Relaxed crystal structures

UOF4 (R3m), relaxed in r2SCAN:
{"group": "R3m", "cell": {"a": 13.348, "c": 5.68}, "sites": [["U", "9b", 0.1379, 0.8621, 0], ["O", "9b", 0.196, 0.804, 0.2012], ["F", "9b", 0.0748, 0.9252, 0.7718], ["F", "9b", 0.0774, 0.9226, 0.261], ["F", "18c", 0.0912, 0.3801, 0.7485]]}

ThOF2 (Pnma), relaxed in r2SCAN:
{"group": "Pnma", "cell": {"a": 7.054, "b": 3.813, "c": 8.319}, "sites": [["Th", "4c", 0.2265, 0.25, 0.012], ["O", "4c", 0.9283, 0.25, 0.9089], ["F", "4c", 0.5555, 0.25, 0.9104], ["F", "4c", 0.2497, 0.25, 0.3023]]}

ThOF2 (P21/m), relaxed in r2SCAN:
{"group": "P2_1/m", "cell": {"a": 12.218, "b": 3.807, "c": 6.201, "beta": 119.12}, "sites": [["Th", "2e", 0.9303, 0.25, 0.6595], ["Th", "2e", 0.423, 0.25, 0.7049], ["O", "2e", 0.9596, 0.25, 0.3271], ["O", "2e", 0.5863, 0.25, 0.0925], ["F", "2e", 0.0914, 0.25, 0.0882], ["F", "2e", 0.2077, 0.25, 0.5981], ["F", "2e", 0.7125, 0.25, 0.585], ["F", "2e", 0.4532, 0.25, 0.3391]]}
